Relaxed structures: YZn on amorphous SiO2

The learned potential PET-MAD made the oxide and the electrode by melting and quenching. DFT then relaxed the atoms toward forces of 0.1 eV/Å.

A periodic stack of oxide and electrode (O68Si34Y25Zn25), relaxed in r2SCAN:
152
Lattice="10.5 0 0 0 10.5 0 0 0 25.6599" pbc="T T T"
O 8.517 9.023 0.108
Si 1.931 7.598 0.197
O 6.102 7.944 0.272
O 1.712 6.007 0.468
Si 4.754 8.861 0.467
O 8.191 3.623 0.668
Si 2.713 2.776 0.877
O 6.32 1.754 1.022
Si 7.516 8.172 1.037
O 1.435 8.57 1.389
O 8.311 6.814 1.537
O 1.897 1.665 1.727
Si 7.598 2.497 1.692
O 3.384 3.807 1.939
O 8.725 1.381 2.088
O 4.563 9.118 2.064
O 7.119 8.822 2.479
Si 1.237 9.098 2.908
O 10.225 9.757 2.897
O 7.111 3.22 3.067
Si 8.504 6.549 3.111
Si 5.686 9.141 3.234
Si 9.48 0.646 3.328
Si 1.754 1.402 3.318
O 2.162 10.332 3.474
Si 3.338 3.899 3.554
O 9.519 5.325 3.636
O 1.663 7.813 3.809
O 5.944 0.086 3.872
O 0.223 1.581 3.87
O 7.104 6.322 3.918
O 2.57 5.259 3.963
O 2.615 2.531 4.102
O 9.323 7.616 4.106
O 4.817 3.906 4.174
O 5.231 8.178 4.426
Si 6.297 3.338 4.464
O 8.469 0.51 4.585
Si 2.195 6.616 4.768
Si 9.867 6.305 4.943
Si 6.911 0.515 5.112
O 6.341 2.007 5.346
O 6.956 4.338 5.546
Si 7.139 5.917 5.5
O 0.811 6.243 5.619
O 3.382 7.031 5.741
Si 4.766 7.937 6.014
O 8.714 6.047 6.116
O 6.016 6.668 6.387
O 6.786 10.199 6.469
Y 0.115 1.496 7.277
Zn 8.394 10.208 8.062
Y 9.545 4.74 8.159
Y 5.339 10.202 8.188
Zn 2.283 10.464 8.225
Y 3.354 3.087 8.622
Zn 7.664 2.216 8.763
Y 5.717 6.667 8.779
Y 0.294 8.413 9.204
Zn 2.856 5.961 9.49
Zn 3.326 8.457 9.749
Zn 0.728 2.902 9.839
Zn 7.581 8.748 9.87
Zn 8.51 6.483 10.027
Zn 5.545 1.979 10.343
Y 9.375 0.7 10.732
Zn 5.008 4.587 10.87
Y 2.581 0.624 11.015
Zn 2.698 3.844 11.325
Y 7.825 3.868 11.294
Y 0.508 5.72 11.36
Zn 6.514 6.646 11.629
Zn 1.184 8.72 12.045
Y 5.858 9.865 11.958
Y 3.663 6.888 12.338
Zn 0.72 2.672 12.479
Y 8.856 8.185 12.582
Zn 7.939 1.398 13.265
Y 4.631 2.475 13.273
Zn 3.244 9.896 13.647
Zn 2.084 4.669 13.697
Y 0.287 0.271 14.115
Y 9.61 4.035 14.492
Y 6.366 5.64 14.556
Y 1.386 7.377 14.824
Zn 4.689 8.131 14.946
Zn 8.919 7.093 15.223
Zn 7.051 2.671 15.278
Zn 3.715 5.458 15.623
Y 7.244 10.022 15.624
Y 2.113 2.891 16.023
Zn 4.981 1.744 16.085
Y 3.202 10.107 16.663
Zn 0.148 0.48 16.93
Zn 0.064 5.144 16.929
Zn 8.069 5.376 16.933
Y 8.702 2.522 17.726
Y 5.756 7.377 17.691
Y 9.853 8.137 17.732
Y 5.585 3.968 17.902
O 2.942 10.204 19.007
O 0.872 8.155 19.248
Si 3.743 8.682 19.235
O 7.106 2.79 19.311
O 5.454 6.02 19.381
Si 7.436 9.136 19.551
O 7.246 0.266 19.719
O 9.095 8.968 19.948
O 2.521 2.153 19.975
O 4.441 3.888 19.978
Si 2.215 0.575 20.197
Si 6.734 1.632 20.395
Si 0.158 8.959 20.425
O 0.728 0.023 20.486
O 5.139 1.625 20.72
Si 4.999 5.273 20.708
Si 3.856 2.609 20.837
O 6.734 8.443 20.901
O 3.521 8.482 20.868
O 3.106 0.431 21.562
O 3.716 5.72 21.635
O 6.184 4.937 21.819
O 7.457 1.698 21.862
O 0.374 8.291 21.899
Si 3.601 9.499 22.138
O 3.46 3.215 22.298
Si 6.414 8.531 22.467
O 5.115 9.514 22.707
Si 3.409 4.736 22.918
O 5.961 7.137 23.12
O 7.769 8.979 23.227
O 2.447 9.244 23.242
Si 0.892 8.791 23.345
Si 6.096 5.556 23.355
Si 7.485 1.883 23.454
O 1.991 5.065 23.625
O 8.45 3.147 23.722
O 4.675 4.972 23.944
O 10.254 9.825 23.877
O 5.974 1.979 24.078
Si 8.695 9.732 24.309
O 8.163 0.735 24.366
O 7.344 5.304 24.376
O 0.985 7.713 24.541
Si 8.532 4.277 24.864
O 10.033 4.928 24.871
Si 1.164 4.909 25.036
O 5.023 10.304 25.429
Si 5.312 1.408 25.454
O 3.882 2.133 25.642
O 1.605 3.469 25.61
O 3.485 8.021 25.582

A periodic stack of oxide and electrode (O68Si34Y25Zn25), relaxed in r2SCAN:
152
Lattice="10.5 0 0 0 10.5 0 0 0 26.1902" pbc="T T T"
O 1.611 5.946 0.114
O 3.114 3.75 0.472
O 5.437 8.726 0.692
Si 6.853 7.993 0.913
O 8.058 9.085 0.911
O 10.29 7.702 1.059
Si 4.463 9.884 1.221
Si 0.776 6.464 1.422
O 1.916 1.558 1.479
O 10.276 10.383 1.459
Si 9.484 8.988 1.66
Si 2.812 2.883 1.835
O 3.105 9.219 1.819
O 10.423 5.179 1.942
Si 0.552 1.068 2.233
O 6.845 7.128 2.283
O 5.286 0.193 2.36
O 10.214 2.461 2.454
O 1.765 7.053 2.58
O 4.087 2.423 2.696
O 1.936 3.811 2.827
O 4.373 7.158 2.82
Si 0.318 3.921 2.905
Si 3.03 8.01 2.905
O 9.132 8.823 3.222
Si 4.968 1.31 3.494
Si 5.812 7.037 3.58
O 0.964 0.402 3.669
O 6.264 2.084 4.05
O 10.421 4.255 4.413
O 9.073 6.496 4.398
O 2.989 8.664 4.386
O 5.753 5.732 4.471
Si 9.334 8.065 4.627
O 6.055 8.29 4.639
O 4.248 0.516 4.742
O 7.919 4.016 4.888
Si 9.174 5.018 5.137
O 0.297 8.643 5.106
Si 0.645 10.246 5.106
Si 6.831 2.902 5.346
Si 3.505 9.767 5.464
O 8.351 8.683 5.769
O 10.156 0.638 5.984
O 2.033 10.365 6.024
O 5.644 3.593 6.236
Si 6.714 8.387 6.226
O 7.392 1.849 6.448
Y 4.985 5.615 6.456
O 9.508 5.34 6.644
O 4.005 9.033 6.812
Y 8.425 0.113 7.263
Y 1.077 1.494 7.661
Y 2.139 8.698 8.133
Zn 3.04 3.693 8.179
Zn 7.281 6.646 8.247
Y 6.284 2.755 8.273
Y 0.283 5.074 8.257
Y 5.452 9.094 8.78
Zn 9.464 7.931 8.885
Si 9.374 2.588 8.986
Zn 3.487 1.236 9.12
Zn 3.156 6.096 9.2
Zn 5.578 5.376 9.547
Zn 10.46 9.928 9.802
Zn 8.188 4.537 10.066
Zn 0.789 1.662 10.617
Zn 5.358 1.156 10.657
Y 8.175 1.226 11.134
Zn 10.479 3.975 11.067
Y 0.902 6.897 11.121
Y 3.179 3.556 11.187
Y 7.878 7.456 11.213
Zn 6.188 3.607 11.381
Y 2.885 10.183 11.501
Y 4.366 6.859 11.868
Zn 5.865 9.492 11.932
Y 10.347 9.96 12.924
Zn 0.441 2.314 13.185
Y 8.432 4.381 13.269
Zn 1.153 4.831 13.335
Zn 5.271 4.497 13.569
Y 5.607 1.543 13.683
Zn 2.244 8.086 13.728
Zn 7.635 9.794 13.814
Zn 2.764 2.978 14.103
Zn 4.412 9.368 14.06
Y 10.024 7.042 14.446
Zn 8.73 1.594 14.666
Y 6.417 7.303 14.663
Y 2.092 0.348 15.281
Y 3.309 5.606 15.4
Zn 4.098 2.609 16.121
Y 0.112 3.469 16.079
Y 6.816 3.744 16.17
Zn 3.807 8.382 16.288
Zn 1.294 8.157 16.359
Y 8.88 9.483 16.427
Zn 8.537 5.988 16.605
Y 5.482 0.097 17.045
Y 6.145 7.058 17.908
O 0.324 3.08 18.555
O 2.635 2.027 19.448
O 5.119 0.795 19.575
Si 1.041 1.991 19.674
O 0.501 0.47 19.83
O 6.19 5.683 19.822
O 8.707 4.104 19.93
Si 10.324 4.063 19.856
O 0.221 8.223 19.923
Si 4.094 2.043 20.106
O 4.774 3.498 20.175
O 0.398 5.552 20.191
Si 7.71 5.259 20.476
O 8.563 6.622 20.613
Si 10.184 6.913 20.735
Si 0.412 9.63 20.761
O 0.538 2.991 20.877
Si 5.411 4.725 21
Si 5.113 0.159 21.15
O 4.362 9.239 21.336
O 4.077 1.375 21.607
O 6.882 4.522 21.712
O 1.752 9.509 21.677
O 9.556 9.637 21.692
O 6.486 0.219 21.996
O 4.316 5.335 21.983
O 10.39 7.293 22.331
Si 3.118 9.011 22.394
O 3.055 7.448 22.809
Si 9.471 8.532 22.925
O 0.254 1.517 23.177
Si 4.068 6.277 23.304
O 8.068 7.797 23.27
Si 6.632 0.332 23.636
O 5.511 6.938 23.648
O 3.454 9.844 23.733
O 8.123 0.9 23.988
O 5.352 1.206 24.145
Si 9.734 0.649 24.182
Si 6.755 7.796 24.242
O 9.942 9.505 24.16
O 6.39 9.376 24.3
O 2.654 1.681 24.463
Si 1.107 2.153 24.477
O 3.407 5.376 24.485
Si 3.878 0.642 24.614
O 1.252 3.754 24.774
O 10.491 1.389 25.466
Si 2.356 4.704 25.559
O 7.072 7.174 25.702
O 4.027 0.305 26.173

A periodic stack of oxide and electrode (O68Si34Y25Zn25), relaxed in r2SCAN:
152
Lattice="10.5 0 0 0 10.5 0 0 0 26.6492" pbc="T T T"
O 1.03 7.8 0.134
Si 1.628 9.282 0.132
Si 3.185 5.019 0.158
O 0.831 1.881 0.348
O 1.647 5.245 0.64
Si 0.487 6.38 0.65
Si 4.068 2.469 1.326
O 3.919 4.093 1.282
O 6.591 8.063 1.343
O 1.454 10.11 1.529
Si 1.317 1.223 1.758
O 2.773 1.848 2.11
O 5.411 1.968 2.052
O 10.36 6.707 2.088
O 7.202 10.471 2.421
Si 7.018 8.855 2.697
O 0.199 1.514 2.91
Si 6.423 1.247 3.075
O 8.467 8.267 3.235
Si 9.673 7.178 3.464
O 7.379 2.416 3.696
O 5.726 8.711 3.701
O 9.003 5.838 4.064
O 5.656 0.67 4.369
Si 0.012 2.043 4.427
O 0.047 3.663 4.443
O 0.402 7.572 4.503
Si 5.052 9.729 4.81
O 4.631 4.4 4.869
O 3.414 10.059 4.853
Si 9.597 4.802 5.138
O 1.231 1.343 5.241
Si 7.706 2.644 5.279
O 9.135 1.664 5.35
O 2.503 5.999 5.452
O 8.297 4.072 5.731
Si 2.694 0.72 5.768
Si 1.117 6.813 5.789
O 3.715 1.977 5.856
Si 3.986 5.51 5.936
Si 4.76 3.185 5.983
O 6.29 2.617 6.115
O 10.485 5.652 6.21
O 4.903 6.743 6.315
O 5.503 9.262 6.261
O 4.066 4.248 7.128
O 1.265 7.655 7.134
O 2.174 0.213 7.191
Si 5.226 8.044 7.404
Y 0.049 1.122 7.556
Y 10.379 6.533 8.664
Y 2.266 9.064 8.671
Zn 7.653 7.915 8.766
Zn 10.31 3.567 9.165
Y 2.919 3.861 9.241
Zn 9.886 9.533 9.434
Zn 8.441 2.007 9.855
Zn 7.368 10.292 9.868
Y 7.442 5.037 10.135
Y 5.145 7.954 10.184
Zn 2.583 6.477 10.586
Y 0.638 1.244 11.019
Zn 3.435 0.155 11.205
Zn 0.779 8.102 11.237
Y 5.809 1.97 11.388
Zn 4.589 4.976 11.36
Y 0.424 4.87 11.716
Y 8.375 8.267 11.725
Zn 3.082 2.784 11.928
Zn 8.527 3.154 12.214
Zn 5.864 9.73 12.387
Zn 5.983 6.66 12.763
Zn 8.398 5.606 12.968
Y 3.226 8.393 12.991
Zn 0.366 9.724 13.127
Y 8.399 0.818 13.808
Y 2.977 4.901 13.986
Zn 5.046 1.068 14.157
Y 1.993 1.297 14.257
Y 6.291 3.868 14.29
Y 0.016 7.244 14.475
Y 9.925 3.959 15.024
Zn 5.046 6.529 15.103
Zn 7.795 6.358 15.323
Y 6.279 9.092 15.315
Zn 3.837 2.769 15.948
Y 2.959 8.089 16.467
Y 0.076 10.12 16.503
Zn 8.997 1.941 16.633
Zn 1.546 5.447 16.557
Zn 3.421 0.429 16.88
Zn 7.668 4.405 17.117
Y 6.274 1.631 17.204
Y 4.588 5.023 17.443
Zn 6.696 6.993 17.523
Zn 8.115 9.289 17.572
Y 1.31 2.648 17.704
Y 9.72 6.74 17.799
Y 5.395 9.29 18.85
Si 9.942 0.523 19.254
O 6.139 1.006 19.336
O 0.166 2.216 19.712
O 0.473 10.084 20.244
O 8.623 0.734 20.334
O 0.694 7.319 20.272
O 1.123 4.555 20.496
Si 7.05 0.754 20.635
Si 0.374 3.149 20.994
O 6.42 9.708 20.991
Si 0.541 8.77 21.129
Si 1.168 6.028 21.194
O 2.636 6.347 21.836
O 9.591 3.648 21.903
O 9.645 8.621 21.943
O 6.709 1.622 21.997
O 1.324 2.351 22.054
O 4.549 8.194 22.083
O 1.864 8.782 22.122
O 0.046 6.028 22.373
Si 5.871 9.08 22.407
Si 3.046 7.747 22.577
O 7.15 8.253 22.979
Si 9.954 4.71 23.097
Si 8.732 8.631 23.251
O 5.404 10.332 23.334
Si 6.029 1.347 23.452
Si 1.182 2.566 23.647
O 4.973 2.495 23.894
O 0.737 4.108 23.916
O 8.756 10.127 23.859
O 8.723 5.093 24.072
O 3.124 7.58 24.192
O 0.014 1.72 24.358
O 2.515 2.071 24.37
O 9.304 7.618 24.37
O 7.017 1.298 24.736
Si 3.83 2.709 25.024
Si 8.048 0.165 25.218
Si 8.806 6.304 25.166
O 3.463 4.251 25.39
O 5.374 8.134 25.494
Si 3.82 7.804 25.644
O 0.868 10.127 25.64
Si 0.101 1.042 25.808
O 7.426 6.663 25.915
O 7.494 9.385 25.997
O 9.074 0.833 26.263
O 9.863 5.854 26.285
O 4.146 1.954 26.429
Si 6.713 8.044 26.378
O 3.181 9.089 26.397
O 3.77 6.503 26.606

A periodic stack of oxide and electrode (O68Si34Y25Zn25), relaxed in r2SCAN:
152
Lattice="10.5 0 0 0 10.5 0 0 0 25.5317" pbc="T T T"
Si 1.602 2.255 0.242
O 3.636 8.685 0.36
Si 7.512 3.948 0.542
O 6.209 4.88 0.531
O 0.141 2.667 0.864
Si 4.76 5.363 1.044
O 8.831 4.689 1.113
O 8.716 9.377 1.183
O 2.648 2.314 1.455
O 7.272 2.651 1.492
O 0.883 5.061 1.54
Si 10.177 3.994 1.659
O 4.86 6.81 1.769
Si 3.693 7.939 1.807
O 10.276 7.444 1.972
O 4.202 4.306 2.125
O 2.342 7.141 2.13
Si 0.956 6.437 2.39
Si 9.587 8.825 2.417
O 5.002 1.808 2.471
Si 3.731 2.82 2.529
Si 6.527 2.19 2.848
O 3.86 9.022 2.967
O 0.186 9.878 2.981
O 9.917 3.737 3.259
O 7.391 1.002 3.578
O 8.631 8.533 3.685
O 0.729 5.953 3.94
O 3.127 2.916 4.036
O 6.41 3.381 3.967
O 7.511 6.094 3.992
O 6.102 8.453 4.05
Si 7.442 7.697 4.321
Si 4.606 9.005 4.401
O 1.394 1.097 4.548
Si 10.473 4.637 4.486
Si 0.428 10.311 4.532
O 4.779 0.09 4.771
Si 8.054 0.915 5.068
O 9.492 0.278 5.153
Si 2.065 2.43 5.15
O 0.93 3.647 5.347
O 0.946 9.088 5.429
Si 6.648 3.206 5.566
O 9.368 5.071 5.606
Si 7.884 5.722 5.559
O 4.011 8.139 5.582
O 8.073 2.413 5.698
O 7.789 7.351 5.971
O 7.059 0.03 6.078
Si 5.455 0.556 6.161
O 5.525 2.205 6.197
O 6.816 4.69 6.205
O 2.464 2.331 6.698
Si 0.865 8.944 7.136
O 4.615 10.407 7.345
Y 0.713 3.707 7.749
Y 3.799 8.162 7.702
Y 8.253 9.016 7.833
Y 3.315 1.31 8.473
Zn 0.955 6.712 8.465
Zn 2.951 5.319 9.068
Zn 6.462 1.357 9.512
Zn 8.676 2.72 9.529
Zn 8.187 5.299 9.675
Zn 6.557 7.221 9.651
Y 0.93 9.412 9.726
Zn 5.598 9.503 9.963
Zn 0.451 1.84 10.079
Zn 9.159 7.53 10.228
Y 5.493 3.947 10.349
Zn 2.607 3.233 10.582
Y 0.286 5.075 10.918
Y 8.355 10.408 11.013
Y 3.956 7.234 11.117
Y 3.554 0.537 11.756
Zn 8.316 3.305 11.947
Zn 6.282 1.584 12.246
Y 7.298 6.409 12.574
Zn 5.865 9.222 12.628
Y 0.02 8.232 12.923
Y 0.216 1.736 13.043
Zn 2.056 6.109 13.103
Y 3.514 3.497 13.471
Zn 4.84 5.882 14.35
Y 3.23 8.532 14.334
Zn 5.115 0.672 14.362
Y 6.87 3.261 14.439
Y 10.063 5.056 14.49
Y 7.928 10.334 14.637
Zn 2.566 0.875 14.739
Zn 6.145 8.019 14.864
Zn 0.362 10.199 15.242
Zn 8.748 7.507 15.356
Zn 1.484 3.1 15.531
Zn 2.216 5.696 15.555
Zn 9.562 2.228 15.929
Zn 4.234 2.017 16.269
Y 6.752 5.881 16.77
Si 3.95 7.069 16.791
Y 0.898 7.902 16.902
Y 4.974 9.737 16.995
Zn 9.214 10.494 17.226
Y 6.905 2.248 17.462
Y 1.583 1.094 17.691
Y 3.609 4.292 17.736
Y 10.176 4.429 17.837
O 5.753 4.379 18.497
O 8.185 5.183 18.521
O 1.815 3.337 18.961
Si 7.025 4.586 19.46
O 7.466 2.982 19.748
O 0.978 1.098 20.046
O 10.043 3.358 20.133
Si 1.088 2.716 20.262
O 0.358 9.121 20.31
O 9.066 0.966 20.671
Si 8.726 2.515 20.689
O 6.79 5.502 20.771
O 8.877 7.138 20.77
Si 10.414 0.076 21.137
Si 9.995 8.17 21.356
O 1.641 3.079 21.722
Si 7.689 6.505 21.691
O 8.336 3.043 22.14
O 9.418 9.475 22.11
O 6.874 7.765 22.294
O 0.339 7.24 22.403
O 0.722 0.654 22.497
O 8.246 5.598 22.91
O 2.408 5.093 22.964
Si 1.416 3.834 23.131
Si 8.731 4.099 23.286
O 10.344 4.135 23.394
O 5.008 9.434 23.484
O 3.413 7.359 23.565
Si 6.427 8.576 23.616
Si 0.738 0.062 24.005
Si 0.481 7.671 23.965
O 1.311 9.057 24.011
Si 2.736 6.051 24.208
O 7.482 9.521 24.337
O 1.957 3.202 24.513
Si 4.319 8.32 24.476
O 7.928 3.548 24.569
O 9.772 0.125 24.682
O 5.766 7.539 24.71
O 9.548 7.939 24.669
O 1.293 6.542 24.79
O 1.666 0.808 25.094
Si 8.877 9.363 25.098
O 3.695 5.438 25.349

A periodic stack of oxide and electrode (O68Si34Y25Zn25), relaxed in r2SCAN:
152
Lattice="10.5 0 0 0 10.5 0 0 0 25.987" pbc="T T T"
O 5.782 4.613 0.183
Si 0.945 6.064 0.517
O 1.47 1.812 0.557
Si 0.557 3.161 0.714
O 7.359 10.043 0.715
O 4.876 8.176 0.933
O 1.01 9.765 1.087
O 1.154 4.587 1.169
Si 5.713 5.284 1.627
O 0.72 7.176 1.675
O 9.913 2.87 1.842
O 6.982 6.378 1.762
O 4.293 5.963 2.031
Si 1.265 8.605 2.201
Si 4.254 7.587 2.3
Si 7.673 10.208 2.279
O 9.202 0.206 2.471
O 2.827 8.303 2.557
O 6.595 0.771 2.897
O 6.348 4.399 2.89
O 9.04 5.066 3.007
Si 7.524 5.549 3.074
O 7.539 8.873 3.223
Si 9.713 3.622 3.25
O 0.48 9.119 3.546
O 5.167 7.838 3.629
Si 10.194 0.036 3.751
O 0.831 1.202 3.909
O 0.626 3.803 4.031
O 8.752 2.766 4.233
Si 5.875 0.965 4.313
O 4.447 1.703 4.282
Si 6.658 7.996 4.25
O 7.346 6.484 4.393
Si 1.016 2.494 4.906
O 9.19 0.235 5.04
O 5.562 10.066 5.074
O 6.865 1.765 5.377
Si 8.795 1.762 5.543
O 2.455 2.719 5.561
Si 3.593 1.565 5.681
O 6.845 8.279 5.887
O 2.867 0.173 5.973
O 10.403 2.291 6.092
Si 5.75 9.414 6.623
O 4.638 1.93 6.903
Si 6.473 1.939 7.116
O 8.323 1.867 7.125
Y 7.627 6.589 7.332
O 6.506 0.203 7.421
Y 2.567 9.246 7.464
Zn 0.278 6.303 7.82
Zn 2.971 6.283 8.296
Y 10.007 2.502 8.4
Zn 4.992 8.067 8.496
Zn 6.699 3.79 8.634
Y 4.03 2.423 9.169
Y 6.967 10.391 9.642
Zn 8.778 5.045 9.653
Y 10.259 8.473 9.699
Zn 1.489 0.489 9.762
Zn 7.468 7.581 10.02
Y 1.291 5.026 10.394
Y 5.092 5.938 10.389
Zn 9.668 0.715 10.787
Y 3.735 9.395 11.011
Y 6.933 3.193 11.537
Zn 9.91 3.214 11.527
Zn 3.993 3.764 11.817
Zn 8.51 9.344 12.126
Zn 6.276 8.231 12.243
Y 8.864 6.317 12.431
Y 1.922 1.809 12.468
Zn 8.881 1.226 13.13
Y 0.928 8.816 13.127
Y 2.43 5.577 13.508
Y 5.879 0.337 13.617
Zn 3.965 8.342 13.735
Y 5.684 5.947 13.998
Zn 4.266 3.186 14.184
Zn 7.059 3.382 14.537
Y 10.103 3.652 14.606
Zn 0.257 0.741 14.963
Zn 0.068 6.596 15.013
Y 8.454 8.816 15.16
Y 3.079 0.019 15.585
Zn 8.081 1.233 15.572
Zn 8.155 5.617 15.647
Zn 5.233 8.356 16.038
Zn 5.329 2.175 16.102
Zn 0.518 9.208 16.524
Y 2.515 3.327 16.736
Y 2.616 7.133 16.737
Si 8.16 3.311 16.856
Y 5.759 4.953 17.342
Zn 7.249 7.527 17.319
Y 6.362 0.016 17.616
Y 10.018 5.733 17.946
Y 10.137 1.454 18.01
Zn 9.088 9.285 18.248
O 1.621 2.633 18.632
O 1.549 6.569 18.614
O 6.472 5.56 19.184
O 9.033 4.73 19.459
Si 1.559 2.081 20.189
Si 7.661 5.14 20.201
Si 1.759 6.885 20.21
O 2.479 0.71 20.296
O 0.007 1.533 20.256
O 2.334 8.415 20.395
O 2.819 5.749 20.735
Si 9.675 10.304 20.657
O 9.126 8.679 20.814
O 0.321 6.689 20.941
O 8.063 6.402 21.142
Si 2.085 9.859 21.144
O 7.08 3.974 21.175
O 1.998 3.256 21.255
O 8.415 0.464 21.486
Si 9.381 7.251 21.518
O 0.541 9.985 21.57
O 4.481 3.772 21.721
Si 3.006 4.469 21.737
Si 6 3.43 22.226
O 6.374 1.845 22.438
O 2.951 9.936 22.511
Si 7.801 1.12 22.793
O 9.467 7.146 23.132
O 2.723 5.151 23.218
O 8.899 2.194 23.358
O 2.04 7.794 23.64
O 6.133 4.116 23.678
Si 2.447 9.365 23.933
O 7.636 0.085 24.045
Si 2.844 6.464 24.175
O 4.384 6.91 24.466
Si 9.01 6.853 24.645
O 1.308 10.326 24.578
O 7.804 5.769 24.8
O 6.206 8.657 24.753
Si 9.166 2.37 24.934
Si 6.939 4.415 25.026
O 3.66 9.384 25
O 10.39 3.387 25.235
Si 7.528 9.451 25.191
Si 4.777 8.255 25.304
O 8.694 8.331 25.254
O 7.826 3.12 25.51
O 10.224 6.211 25.485
O 9.708 0.96 25.64
O 2.31 6.232 25.678
Si 0.747 0.439 25.972

A periodic stack of oxide and electrode (O68Si34Y25Zn25), relaxed in r2SCAN:
152
Lattice="10.5 0 0 0 10.5 0 0 0 24.2858" pbc="T T T"
O 8.837 3.415 0.519
O 5.236 10.175 0.537
Si 6.336 5.53 0.622
Si 3.539 6.713 0.594
O 7.818 10.466 0.648
O 2.695 5.32 0.661
Si 3.955 0.648 0.892
O 5.052 6.405 0.998
O 0.807 3.458 1.236
Si 10.359 7.649 1.242
O 2.637 10.257 1.168
O 0.374 6.124 1.418
Si 1.443 4.925 1.614
O 8.786 7.643 1.584
Si 9.828 2.935 1.711
O 2.953 7.735 1.686
O 7.276 5.518 1.936
O 9.648 1.318 1.988
Si 8.153 0.6 2.111
O 4.212 1.629 2.162
O 0.61 8.733 2.18
Si 2.188 9.075 2.177
O 7.24 1.897 2.463
Si 8 6.751 2.717
O 9.452 3.791 3.027
O 1.906 4.775 3.155
O 7.77 10.063 3.297
O 5.625 3.564 3.481
O 6.907 7.641 3.482
Si 4.493 2.354 3.589
O 2.572 9.56 3.656
O 9.033 6.273 3.828
Si 6.811 2.488 3.909
O 5.104 9.284 4.006
Si 6.727 9.094 4.162
O 3.133 2.752 4.316
O 5.602 1.478 4.549
Si 1.987 3.89 4.505
Si 9.521 3.579 4.632
Si 3.664 8.901 4.668
O 0.588 3.058 4.803
O 3.262 7.327 4.773
O 8.107 2.728 4.857
O 0.634 6.767 5.073
Si 9.523 6.491 5.415
O 2.374 4.944 5.691
O 7.018 9.297 5.74
O 9.424 4.754 5.76
Si 2.104 6.699 5.817
O 3.54 9.637 6.103
Y 5.389 0.205 6.883
Zn 0.845 2.1 7.3
Zn 5.902 5.693 7.304
Y 7.987 8.139 7.448
Y 1.886 9.281 7.675
Zn 5.396 3.291 8.048
Y 2.832 4.883 8.007
Y 8.829 4.176 8.088
Zn 9.312 0.692 8.262
Zn 3.281 1.939 8.252
Zn 4.813 7.892 8.417
Zn 7.109 1.709 8.743
Zn 0.373 6.874 8.85
Zn 3.529 10.343 9.741
Y 0.921 1.888 9.987
Y 5.816 5.759 10.053
Zn 8.65 6.495 10.131
Zn 0.564 4.814 10.261
Y 6.228 9.426 10.395
Y 10.05 9.091 10.538
Zn 8.303 1.173 10.737
Y 2.741 7.309 10.713
Y 5.075 2.225 10.943
Zn 3.025 4.281 10.95
Y 8.471 3.905 11.795
Zn 10.442 6.512 12.065
Zn 10.088 0.985 12.407
Y 2.428 10.326 12.616
Zn 4.768 7.995 12.836
Y 7.693 7.355 13.162
Y 1.328 3.31 13.277
Y 4.834 4.933 13.427
Y 7.271 0.783 13.477
Zn 10.098 9.099 13.658
Zn 4.214 1.816 13.927
Y 1.924 7.069 14.179
Zn 9.773 5.323 14.293
Zn 7.428 4.546 14.627
Zn 0.093 0.814 14.779
Y 4.421 9.563 15.25
Zn 9.748 7.408 15.758
Zn 1.101 4.725 15.935
Zn 1.174 9.38 15.879
Y 9.315 2.894 16.136
Zn 3.601 4.887 16.113
Y 5.895 2.538 16.177
Y 2.231 1.955 16.329
Y 6.355 6.648 16.414
Y 8.216 9.941 16.364
Y 1.899 7.004 17.482
O 7.347 1.444 17.634
O 9.387 2.386 18.681
Si 6.897 8.858 18.798
O 1.736 2.248 18.952
O 6.325 7.258 19.006
Si 7.79 2.004 19.07
O 4.453 2.794 19.284
O 6.976 3.376 19.429
Si 0.209 2.427 19.611
O 1.238 6.299 19.64
O 5.832 9.845 19.782
Si 3.011 2.583 19.976
Si 5.553 3.669 20.147
O 5.208 5.242 20.095
O 8.005 9.001 20.148
O 0.113 3.894 20.328
O 7.684 1.116 20.425
Si 6.105 6.543 20.452
O 2.646 4.029 20.624
Si 1.313 4.916 20.625
O 0.108 1.216 20.651
Si 7.058 10.143 20.837
O 2.959 7.798 20.858
Si 1.475 7.241 21.03
O 3.142 1.461 21.102
O 7.47 5.972 21.115
O 0.49 8.423 21.41
O 5.404 7.543 21.537
O 5.374 3.2 21.697
O 1.329 5.88 21.944
Si 3.998 8.146 22.062
Si 0.066 0.992 22.249
O 3.866 9.741 22.307
O 7.749 3.331 22.445
O 6.752 10.045 22.445
Si 3.052 0.633 22.482
Si 8.199 6.253 22.536
O 8.714 7.76 22.477
O 9.568 10.267 22.609
Si 9.981 8.693 22.666
O 1.479 0.429 22.761
O 9.391 5.162 22.844
O 10.214 2.455 22.855
Si 6.265 3.121 23.048
Si 9.121 3.598 23.229
O 3.51 7.373 23.394
O 6.272 1.705 23.75
O 7.129 6.261 23.717
O 3.617 1.431 23.777
Si 6.542 0.149 23.946
O 0.188 8.206 24.029
O 5.853 4.132 24.239
